Relaxed structures from a DFT study of Ti at the Σ13 (510)[001] symmetric tilt grain boundary in fcc Cu

They can include metastable forms and reference structures, such as a clean host or a free molecule. Learned potentials proposed many of the starting structures, and made any amorphous part.

A slab (Cu203Ti), relaxed in r2SCAN with the first 36 atoms held:
204
Lattice="10.727 0 0 0 9.1162 0 0 0 36.42" pbc="T T F"
Cu 0.897 6.409 17.013
Cu 4.473 6.409 17.013
Cu 8.048 6.409 17.013
Cu 2.685 8.138 17.146
Cu 6.261 8.138 17.146
Cu 9.836 8.138 17.146
Cu 0.897 0.931 17.391
Cu 4.473 0.931 17.391
Cu 8.048 0.931 17.391
Cu 2.685 2.721 17.74
Cu 6.261 2.721 17.74
Cu 9.836 2.721 17.74
Cu 2.685 0.624 18.911
Cu 6.261 0.624 18.911
Cu 9.836 0.624 18.911
Cu 0.897 4.307 18.859
Cu 4.473 4.307 18.859
Cu 8.048 4.307 18.859
Cu 2.685 6.146 18.915
Cu 6.261 6.146 18.915
Cu 9.836 6.146 18.915
Cu 0.897 7.982 18.912
Cu 4.473 7.982 18.912
Cu 8.048 7.982 18.912
Cu 2.685 2.747 20.052
Cu 6.261 2.747 20.052
Cu 9.836 2.747 20.052
Cu 0.897 0.942 20.418
Cu 4.473 0.942 20.418
Cu 8.048 0.942 20.418
Cu 2.685 8.139 20.676
Cu 6.261 8.139 20.676
Cu 9.836 8.139 20.676
Cu 0.897 6.412 20.809
Cu 4.473 6.412 20.809
Cu 8.048 6.412 20.809
Cu 0.903 8.668 6.488
Cu 4.479 8.667 6.489
Cu 8.055 8.667 6.489
Cu 2.691 1.254 6.799
Cu 6.267 1.254 6.799
Cu 9.842 1.254 6.799
Cu 0.903 2.987 7.114
Cu 4.479 2.987 7.114
Cu 8.054 2.987 7.113
Cu 2.691 4.728 7.431
Cu 6.267 4.728 7.431
Cu 9.843 4.728 7.431
Cu 0.903 6.477 7.717
Cu 4.479 6.477 7.716
Cu 8.055 6.477 7.716
Cu 2.69 8.204 8.066
Cu 6.266 8.204 8.067
Cu 9.842 8.204 8.066
Cu 0.903 0.899 8.487
Cu 4.479 0.899 8.488
Cu 8.055 0.899 8.488
Cu 2.691 2.661 8.825
Cu 6.267 2.662 8.824
Cu 9.842 2.661 8.825
Cu 0.904 4.414 9.14
Cu 4.479 4.414 9.14
Cu 8.055 4.414 9.14
Cu 2.692 6.15 9.476
Cu 6.268 6.15 9.475
Cu 9.843 6.15 9.476
Cu 0.904 7.897 9.843
Cu 4.479 7.896 9.842
Cu 8.055 7.896 9.842
Cu 2.692 0.538 10.217
Cu 6.267 0.539 10.217
Cu 9.843 0.538 10.217
Cu 0.903 2.304 10.576
Cu 4.48 2.304 10.577
Cu 8.054 2.304 10.576
Cu 2.692 4.048 10.916
Cu 6.268 4.048 10.915
Cu 9.843 4.048 10.916
Cu 0.904 5.785 11.242
Cu 4.479 5.785 11.242
Cu 8.055 5.785 11.242
Cu 2.691 7.535 11.584
Cu 6.266 7.535 11.583
Cu 9.842 7.535 11.584
Cu 0.902 0.186 11.958
Cu 4.478 0.185 11.958
Cu 8.053 0.185 11.958
Cu 2.689 1.948 12.334
Cu 6.265 1.948 12.336
Cu 9.841 1.948 12.334
Cu 0.901 3.702 12.686
Cu 4.477 3.702 12.686
Cu 8.052 3.702 12.686
Cu 2.689 5.443 13.009
Cu 6.264 5.443 13.009
Cu 9.84 5.443 13.009
Cu 0.901 7.18 13.334
Cu 4.477 7.179 13.334
Cu 8.051 7.179 13.334
Cu 2.688 8.923 13.688
Cu 6.263 8.923 13.688
Cu 9.839 8.923 13.688
Cu 0.9 1.592 14.066
Cu 4.475 1.592 14.067
Cu 8.052 1.592 14.067
Cu 2.688 3.384 14.449
Cu 6.263 3.385 14.449
Cu 9.839 3.384 14.449
Cu 0.899 5.128 14.8
Cu 4.475 5.127 14.801
Cu 8.051 5.127 14.801
Cu 2.687 6.802 15.113
Cu 6.262 6.803 15.113
Cu 9.838 6.803 15.113
Cu 0.898 8.531 15.428
Cu 4.474 8.531 15.427
Cu 8.05 8.531 15.427
Cu 2.686 1.219 15.746
Cu 6.262 1.22 15.745
Cu 9.838 1.219 15.746
Cu 0.898 3.087 16.152
Cu 4.474 3.085 16.152
Cu 8.049 3.085 16.152
Cu 2.685 4.819 16.667
Cu 6.26 4.819 16.667
Cu 9.836 4.819 16.667
Cu 2.685 4.824 21.166
Cu 6.26 4.825 21.162
Cu 9.835 4.824 21.165
Cu 0.897 3.086 21.663
Cu 4.475 3.093 21.657
Cu 8.048 3.094 21.657
Cu 6.262 1.234 22.043
Cu 2.682 1.239 22.058
Cu 9.839 1.238 22.059
Cu 0.898 8.541 22.388
Cu 4.472 8.542 22.384
Cu 8.05 8.54 22.384
Cu 2.687 6.807 22.717
Cu 6.26 6.807 22.712
Cu 9.835 6.807 22.715
Cu 0.897 5.133 23.003
Cu 4.475 5.129 23.02
Cu 8.046 5.131 23.02
Cu 2.689 3.393 23.366
Cu 6.262 3.392 23.365
Cu 9.834 3.394 23.366
Cu 4.488 1.6 23.73
Cu 8.037 1.599 23.73
Cu 0.897 1.597 23.762
Cu 2.692 8.934 24.119
Cu 6.262 8.938 24.111
Cu 9.834 8.932 24.119
Cu 0.9 7.167 24.479
Cu 4.478 7.185 24.48
Cu 8.048 7.186 24.482
Cu 2.693 5.447 24.825
Cu 6.263 5.441 24.821
Cu 9.834 5.446 24.825
Cu 0.901 3.728 25.124
Cu 4.48 3.712 25.143
Cu 8.046 3.711 25.142
Cu 2.711 1.965 25.47
Cu 6.263 1.969 25.482
Cu 9.816 1.964 25.471
Cu 0.901 0.172 25.849
Cu 4.481 0.205 25.851
Cu 8.047 0.206 25.851
Cu 2.69 7.54 26.234
Cu 9.839 7.539 26.235
Cu 6.265 7.561 26.216
Cu 0.901 5.784 26.607
Cu 4.496 5.812 26.583
Cu 8.032 5.812 26.584
Cu 2.719 4.088 26.947
Cu 6.264 4.06 26.932
Cu 9.809 4.091 26.948
Ti 0.899 2.321 27.306
Cu 4.47 2.33 27.27
Cu 8.059 2.332 27.271
Cu 2.725 0.55 27.605
Cu 6.264 0.573 27.589
Cu 9.802 0.551 27.608
Cu 4.503 7.897 27.946
Cu 8.026 7.896 27.947
Cu 0.9 7.938 27.961
Cu 2.684 6.12 28.387
Cu 6.264 6.086 28.384
Cu 9.844 6.118 28.389
Cu 4.478 4.39 28.709
Cu 8.049 4.389 28.709
Cu 0.901 4.409 28.776
Cu 6.264 2.647 28.978
Cu 2.705 2.647 29.056
Cu 9.821 2.647 29.058
Cu 4.501 0.896 29.304
Cu 8.026 0.896 29.306
Cu 0.9 0.891 29.386
Cu 2.726 8.284 29.631
Cu 6.264 8.278 29.637
Cu 9.802 8.282 29.632
Cu 4.484 6.572 29.961
Cu 8.043 6.571 29.96
Cu 0.901 6.651 29.986

A slab (Cu203Ti), relaxed in r2SCAN with the first 36 atoms held:
204
Lattice="10.727 0 0 0 9.1162 0 0 0 36.42" pbc="T T F"
Cu 0.897 6.409 17.013
Cu 4.473 6.409 17.013
Cu 8.048 6.409 17.013
Cu 2.685 8.138 17.146
Cu 6.261 8.138 17.146
Cu 9.836 8.138 17.146
Cu 0.897 0.931 17.391
Cu 4.473 0.931 17.391
Cu 8.048 0.931 17.391
Cu 2.685 2.721 17.74
Cu 6.261 2.721 17.74
Cu 9.836 2.721 17.74
Cu 2.685 0.624 18.911
Cu 6.261 0.624 18.911
Cu 9.836 0.624 18.911
Cu 0.897 4.307 18.859
Cu 4.473 4.307 18.859
Cu 8.048 4.307 18.859
Cu 2.685 6.146 18.915
Cu 6.261 6.146 18.915
Cu 9.836 6.146 18.915
Cu 0.897 7.982 18.912
Cu 4.473 7.982 18.912
Cu 8.048 7.982 18.912
Cu 2.685 2.747 20.052
Cu 6.261 2.747 20.052
Cu 9.836 2.747 20.052
Cu 0.897 0.942 20.418
Cu 4.473 0.942 20.418
Cu 8.048 0.942 20.418
Cu 2.685 8.139 20.676
Cu 6.261 8.139 20.676
Cu 9.836 8.139 20.676
Cu 0.897 6.412 20.809
Cu 4.473 6.412 20.809
Cu 8.048 6.412 20.809
Cu 0.887 8.712 6.45
Cu 4.496 8.713 6.451
Cu 8.055 8.651 6.473
Cu 2.69 1.304 6.751
Cu 6.291 1.256 6.771
Cu 9.819 1.254 6.772
Cu 0.861 2.976 7.089
Cu 4.519 2.976 7.09
Cu 8.055 2.99 7.095
Cu 2.691 4.703 7.328
Cu 6.291 4.722 7.409
Cu 9.816 4.724 7.408
Cu 0.882 6.488 7.627
Cu 4.5 6.49 7.63
Cu 8.053 6.481 7.704
Cu 2.691 8.246 7.999
Cu 6.264 8.214 8.05
Cu 9.846 8.211 8.048
Cu 0.901 0.913 8.466
Cu 4.482 0.914 8.467
Cu 8.056 0.882 8.475
Cu 6.296 2.642 8.814
Cu 9.814 2.642 8.814
Cu 2.691 2.678 8.796
Cu 0.866 4.391 9.098
Cu 4.516 4.39 9.101
Cu 8.055 4.418 9.135
Ti 2.692 6.144 9.414
Cu 6.258 6.157 9.456
Cu 9.851 6.157 9.457
Cu 0.88 7.929 9.833
Cu 4.503 7.928 9.832
Cu 8.055 7.899 9.834
Cu 2.692 0.531 10.194
Cu 6.283 0.555 10.215
Cu 9.827 0.554 10.214
Cu 0.901 2.3 10.561
Cu 4.481 2.299 10.562
Cu 8.055 2.313 10.579
Cu 2.692 4.019 10.91
Cu 6.269 4.049 10.907
Cu 9.839 4.049 10.908
Cu 0.883 5.78 11.245
Cu 4.499 5.782 11.246
Cu 8.053 5.791 11.234
Cu 6.268 7.539 11.581
Cu 9.84 7.538 11.58
Cu 2.691 7.552 11.601
Cu 0.9 0.191 11.958
Cu 4.48 0.192 11.958
Cu 8.054 0.182 11.958
Cu 2.69 1.929 12.334
Cu 6.267 1.946 12.333
Cu 9.839 1.946 12.332
Cu 0.897 3.695 12.681
Cu 4.481 3.697 12.681
Cu 8.052 3.701 12.683
Cu 2.688 5.438 12.99
Cu 6.279 5.44 13.017
Cu 9.826 5.439 13.016
Cu 0.898 7.18 13.332
Cu 4.479 7.179 13.333
Cu 8.052 7.18 13.333
Cu 2.688 8.926 13.709
Cu 6.264 8.922 13.689
Cu 9.838 8.924 13.689
Cu 0.9 1.591 14.067
Cu 4.476 1.591 14.066
Cu 8.05 1.59 14.068
Cu 2.687 3.383 14.442
Cu 6.264 3.383 14.446
Cu 9.838 3.382 14.446
Cu 0.9 5.127 14.794
Cu 4.473 5.128 14.796
Cu 8.052 5.125 14.812
Cu 2.686 6.798 15.109
Cu 6.263 6.802 15.111
Cu 9.837 6.803 15.111
Cu 0.897 8.53 15.427
Cu 4.476 8.529 15.427
Cu 8.049 8.531 15.428
Cu 6.261 1.22 15.746
Cu 9.837 1.22 15.746
Cu 2.686 1.225 15.754
Cu 0.898 3.087 16.15
Cu 4.474 3.086 16.15
Cu 8.049 3.085 16.151
Cu 2.684 4.818 16.664
Cu 6.257 4.818 16.669
Cu 9.84 4.819 16.669
Cu 2.685 4.825 21.16
Cu 6.26 4.826 21.162
Cu 9.836 4.826 21.162
Cu 0.898 3.093 21.657
Cu 4.474 3.093 21.657
Cu 8.049 3.094 21.656
Cu 2.685 1.237 22.053
Cu 6.261 1.238 22.054
Cu 9.837 1.238 22.054
Cu 0.898 8.541 22.382
Cu 4.473 8.541 22.382
Cu 8.049 8.541 22.383
Cu 2.685 6.806 22.712
Cu 6.26 6.807 22.714
Cu 9.837 6.807 22.714
Cu 0.897 5.13 23.02
Cu 4.473 5.13 23.02
Cu 8.049 5.13 23.02
Cu 2.686 3.392 23.364
Cu 6.261 3.392 23.364
Cu 9.837 3.392 23.363
Cu 0.899 1.601 23.741
Cu 4.474 1.601 23.741
Cu 8.05 1.602 23.739
Cu 2.687 8.938 24.111
Cu 6.262 8.938 24.112
Cu 9.839 8.938 24.112
Cu 0.9 7.186 24.479
Cu 4.475 7.186 24.48
Cu 8.051 7.186 24.479
Cu 2.688 5.441 24.82
Cu 6.263 5.441 24.821
Cu 9.839 5.441 24.821
Cu 0.9 3.708 25.138
Cu 4.476 3.708 25.138
Cu 8.052 3.707 25.138
Cu 2.689 1.966 25.475
Cu 6.264 1.966 25.475
Cu 9.84 1.966 25.475
Cu 0.901 0.204 25.845
Cu 4.476 0.204 25.845
Cu 8.052 0.204 25.844
Cu 2.689 7.545 26.219
Cu 6.265 7.545 26.218
Cu 9.84 7.545 26.218
Cu 0.901 5.792 26.582
Cu 4.476 5.792 26.581
Cu 8.052 5.792 26.581
Cu 2.688 4.057 26.926
Cu 6.264 4.057 26.927
Cu 9.839 4.057 26.927
Cu 0.901 2.326 27.251
Cu 4.477 2.326 27.252
Cu 8.052 2.325 27.252
Cu 2.688 0.57 27.578
Cu 6.264 0.57 27.578
Cu 9.839 0.57 27.578
Cu 0.9 7.915 27.934
Cu 4.476 7.915 27.934
Cu 8.052 7.915 27.933
Cu 2.687 6.1 28.361
Cu 6.263 6.1 28.361
Cu 9.839 6.1 28.361
Cu 0.9 4.377 28.698
Cu 4.475 4.377 28.698
Cu 8.051 4.377 28.698
Cu 2.688 2.634 28.967
Cu 6.264 2.634 28.967
Cu 9.839 2.634 28.967
Cu 0.9 0.898 29.285
Cu 4.476 0.898 29.285
Cu 8.052 0.898 29.284
Cu 2.688 8.278 29.612
Cu 6.264 8.278 29.611
Cu 9.839 8.278 29.611
Cu 0.9 6.572 29.935
Cu 4.475 6.572 29.935
Cu 8.051 6.571 29.935

A slab (Cu203Ti, net moment 1.7 μB), relaxed in r2SCAN with the first 36 atoms held:
204
Lattice="10.727 0 0 0 9.1162 0 0 0 36.42" pbc="T T F"
Cu 0.897 6.409 17.013
Cu 4.473 6.409 17.013
Cu 8.048 6.409 17.013
Cu 2.685 8.138 17.146
Cu 6.261 8.138 17.146
Cu 9.836 8.138 17.146
Cu 0.897 0.931 17.391
Cu 4.473 0.931 17.391
Cu 8.048 0.931 17.391
Cu 2.685 2.721 17.74
Cu 6.261 2.721 17.74
Cu 9.836 2.721 17.74
Cu 2.685 0.624 18.911
Cu 6.261 0.624 18.911
Cu 9.836 0.624 18.911
Cu 0.897 4.307 18.859
Cu 4.473 4.307 18.859
Cu 8.048 4.307 18.859
Cu 2.685 6.146 18.915
Cu 6.261 6.146 18.915
Cu 9.836 6.146 18.915
Cu 0.897 7.982 18.912
Cu 4.473 7.982 18.912
Cu 8.048 7.982 18.912
Cu 2.685 2.747 20.052
Cu 6.261 2.747 20.052
Cu 9.836 2.747 20.052
Cu 0.897 0.942 20.418
Cu 4.473 0.942 20.418
Cu 8.048 0.942 20.418
Cu 2.685 8.139 20.676
Cu 6.261 8.139 20.676
Cu 9.836 8.139 20.676
Cu 0.897 6.412 20.809
Cu 4.473 6.412 20.809
Cu 8.048 6.412 20.809
Cu 8.059 8.632 6.476
Cu 0.876 8.674 6.481
Cu 4.506 8.669 6.482
Cu 6.312 1.232 6.785
Cu 9.803 1.238 6.787
Cu 2.692 1.269 6.783
Cu 0.85 2.919 7.111
Cu 4.54 2.917 7.088
Cu 8.055 3.007 7.107
Ti 2.702 4.8 7.143
Cu 6.237 4.728 7.411
Cu 9.871 4.726 7.413
Cu 0.83 6.53 7.73
Cu 4.547 6.532 7.75
Cu 8.054 6.464 7.718
Cu 2.69 8.179 8.027
Cu 6.299 8.228 8.088
Cu 9.811 8.229 8.09
Cu 0.901 0.88 8.491
Cu 4.484 0.882 8.489
Cu 8.055 0.909 8.492
Cu 2.697 2.672 8.797
Cu 6.276 2.658 8.827
Cu 9.831 2.661 8.831
Cu 0.918 4.417 9.116
Cu 4.469 4.41 9.114
Cu 8.053 4.413 9.133
Cu 2.689 6.145 9.456
Cu 6.28 6.145 9.49
Cu 9.831 6.145 9.488
Cu 0.904 7.897 9.853
Cu 4.478 7.901 9.858
Cu 8.056 7.894 9.86
Cu 2.693 0.533 10.207
Cu 6.269 0.54 10.225
Cu 9.841 0.54 10.224
Cu 0.905 2.306 10.563
Cu 4.479 2.302 10.567
Cu 8.054 2.304 10.586
Cu 2.692 4.048 10.892
Cu 6.268 4.044 10.917
Cu 9.842 4.046 10.917
Cu 0.903 5.783 11.238
Cu 4.477 5.782 11.232
Cu 8.055 5.778 11.252
Cu 2.688 7.535 11.59
Cu 6.266 7.535 11.592
Cu 9.843 7.536 11.591
Cu 0.906 0.191 11.959
Cu 4.474 0.189 11.96
Cu 8.053 0.188 11.967
Cu 9.845 1.95 12.336
Cu 2.69 1.95 12.326
Cu 6.261 1.95 12.338
Cu 0.906 3.701 12.678
Cu 4.471 3.703 12.679
Cu 8.053 3.7 12.693
Cu 2.688 5.44 13
Cu 6.26 5.442 13.006
Cu 9.844 5.441 13.009
Cu 0.902 7.179 13.332
Cu 4.473 7.177 13.33
Cu 8.052 7.179 13.337
Cu 2.687 8.927 13.693
Cu 6.261 8.925 13.691
Cu 9.842 8.925 13.691
Cu 0.902 1.593 14.068
Cu 4.473 1.594 14.069
Cu 8.052 1.593 14.069
Cu 2.687 3.384 14.448
Cu 6.259 3.385 14.448
Cu 9.843 3.385 14.449
Cu 0.901 5.127 14.799
Cu 4.473 5.127 14.799
Cu 8.05 5.128 14.799
Cu 2.687 6.802 15.11
Cu 6.26 6.802 15.111
Cu 9.839 6.802 15.111
Cu 0.899 8.53 15.427
Cu 4.473 8.53 15.426
Cu 8.05 8.531 15.427
Cu 2.686 1.221 15.749
Cu 6.261 1.221 15.746
Cu 9.838 1.221 15.747
Cu 0.899 3.087 16.153
Cu 4.473 3.087 16.153
Cu 8.049 3.087 16.152
Cu 2.685 4.82 16.668
Cu 6.26 4.819 16.667
Cu 9.836 4.819 16.666
Cu 2.685 4.826 21.163
Cu 6.26 4.825 21.164
Cu 9.836 4.826 21.164
Cu 0.898 3.093 21.657
Cu 4.473 3.094 21.657
Cu 8.049 3.093 21.658
Cu 2.685 1.238 22.054
Cu 6.261 1.238 22.054
Cu 9.836 1.238 22.054
Cu 0.898 8.541 22.382
Cu 4.473 8.541 22.382
Cu 8.049 8.541 22.383
Cu 2.685 6.806 22.714
Cu 6.261 6.807 22.714
Cu 9.836 6.807 22.714
Cu 0.897 5.13 23.021
Cu 4.473 5.13 23.021
Cu 8.049 5.13 23.021
Cu 2.686 3.392 23.364
Cu 6.261 3.392 23.365
Cu 9.837 3.392 23.365
Cu 0.898 1.601 23.741
Cu 4.474 1.602 23.741
Cu 8.05 1.601 23.741
Cu 2.687 8.938 24.112
Cu 6.262 8.938 24.112
Cu 9.839 8.938 24.112
Cu 0.9 7.186 24.479
Cu 4.475 7.186 24.48
Cu 8.051 7.186 24.48
Cu 2.688 5.441 24.822
Cu 6.263 5.441 24.822
Cu 9.839 5.441 24.821
Cu 0.9 3.707 25.139
Cu 4.476 3.707 25.139
Cu 8.052 3.707 25.139
Cu 2.689 1.966 25.476
Cu 6.264 1.966 25.476
Cu 9.84 1.966 25.476
Cu 0.9 0.204 25.845
Cu 4.476 0.204 25.845
Cu 8.052 0.204 25.845
Cu 2.689 7.545 26.219
Cu 6.264 7.545 26.219
Cu 9.84 7.545 26.218
Cu 0.901 5.792 26.582
Cu 4.476 5.792 26.582
Cu 8.052 5.792 26.582
Cu 2.688 4.057 26.928
Cu 6.264 4.057 26.927
Cu 9.84 4.057 26.927
Cu 0.901 2.326 27.252
Cu 4.476 2.326 27.252
Cu 8.052 2.326 27.252
Cu 2.688 0.57 27.579
Cu 6.264 0.57 27.579
Cu 9.839 0.57 27.579
Cu 0.9 7.915 27.934
Cu 4.476 7.915 27.934
Cu 8.052 7.915 27.934
Cu 2.687 6.1 28.362
Cu 6.263 6.1 28.362
Cu 9.838 6.1 28.362
Cu 0.899 4.377 28.699
Cu 4.475 4.377 28.699
Cu 8.051 4.377 28.699
Cu 2.688 2.634 28.968
Cu 6.264 2.634 28.968
Cu 9.839 2.634 28.968
Cu 0.9 0.898 29.285
Cu 4.476 0.898 29.286
Cu 8.051 0.898 29.285
Cu 2.688 8.278 29.612
Cu 6.263 8.278 29.612
Cu 9.839 8.278 29.612
Cu 0.899 6.572 29.936
Cu 4.475 6.572 29.936
Cu 8.051 6.572 29.936
